Relaxed crystal structures

Rh3Si (I4/mcm), relaxed in r2SCAN:
{"group": "I4/mcm", "cell": {"a": 5.18, "c": 7.954}, "sites": [["Rh", "4a", 0, 0, 0.25], ["Rh", "8h", 0.1843, 0.6843, 0], ["Si", "4b", 0, 0.5, 0.25]]}

Pt3Si (Pnma), relaxed in PBEsol:
{"group": "Pnma", "cell": {"a": 5.522, "b": 7.666, "c": 5.516}, "sites": [["Pt", "8d", 0.185, 0.0356, 0.314], ["Pt", "4c", 0.014, 0.25, 0.9458], ["Si", "4c", 0.9443, 0.25, 0.5144]]}

Ir3Si (P4/mbm), no spin, relaxed in r2SCAN:
{"group": "P4/mbm", "cell": {"a": 5.22, "c": 4.016}, "sites": [["Ir", "2a", 0, 0, 0], ["Ir", "4h", 0.1849, 0.6849, 0.5], ["Si", "2d", 0, 0.5, 0]]}

Rh3Si (Pnma), no spin, relaxed in r2SCAN:
{"group": "Pnma", "cell": {"a": 5.223, "b": 7.919, "c": 5.161}, "sites": [["Rh", "8d", 0.1845, 0.0134, 0.314], ["Rh", "4c", -0.0008, 0.25, 0.9721], ["Si", "4c", 0.9603, 0.25, 0.489]]}

Ir3Si (Cmcm), relaxed in r2SCAN:
{"group": "Cmcm", "cell": {"a": 3.933, "b": 14.976, "c": 3.968}, "sites": [["Ir", "4c", 0, 0.7506, 0.25], ["Ir", "4c", 0, 0.5666, 0.25], ["Ir", "4c", 0, 0.9398, 0.25], ["Si", "4c", 0, 0.3396, 0.25]]}

Pt3Si (Immm), relaxed in r2SCAN:
{"group": "Immm", "cell": {"a": 3.989, "b": 11.584, "c": 5.558}, "sites": [["Pt", "8l", 0, 0.1627, 0.2452], ["Pt", "4j", 0.5, 0, 0.2366], ["Si", "4g", 0, 0.336, 0]]}

Pt3Si (P4/nmm), relaxed in PBEsol:
{"group": "P4/nmm", "origin": 2, "cell": {"a": 3.954, "c": 15.55}, "sites": [["Pt", "2a", 0.75, 0.25, 0], ["Pt", "4f", 0.75, 0.25, 0.1849], ["Pt", "4f", 0.75, 0.25, 0.3692], ["Pt", "2c", 0.25, 0.25, 0.5003], ["Si", "2c", 0.25, 0.25, 0.0937], ["Si", "2c", 0.25, 0.25, 0.7186]]}

Pt3Si (Pm-3m), relaxed in r2SCAN:
{"group": "Pm-3m", "cell": {"a": 5.784}, "sites": [["Pt", "8g", 0.2591, 0.2591, 0.2591], ["Pt", "1a", 0, 0, 0], ["Si", "3c", 0, 0.5, 0.5]]}

Pd3Si (Pnma), relaxed in PBEsol:
{"group": "Pnma", "cell": {"a": 5.714, "b": 7.542, "c": 5.27}, "sites": [["Pd", "8d", 0.1816, 0.0491, 0.3196], ["Pd", "4c", 0.0039, 0.25, 0.9078], ["Si", "4c", 0.8996, 0.25, 0.4716]]}
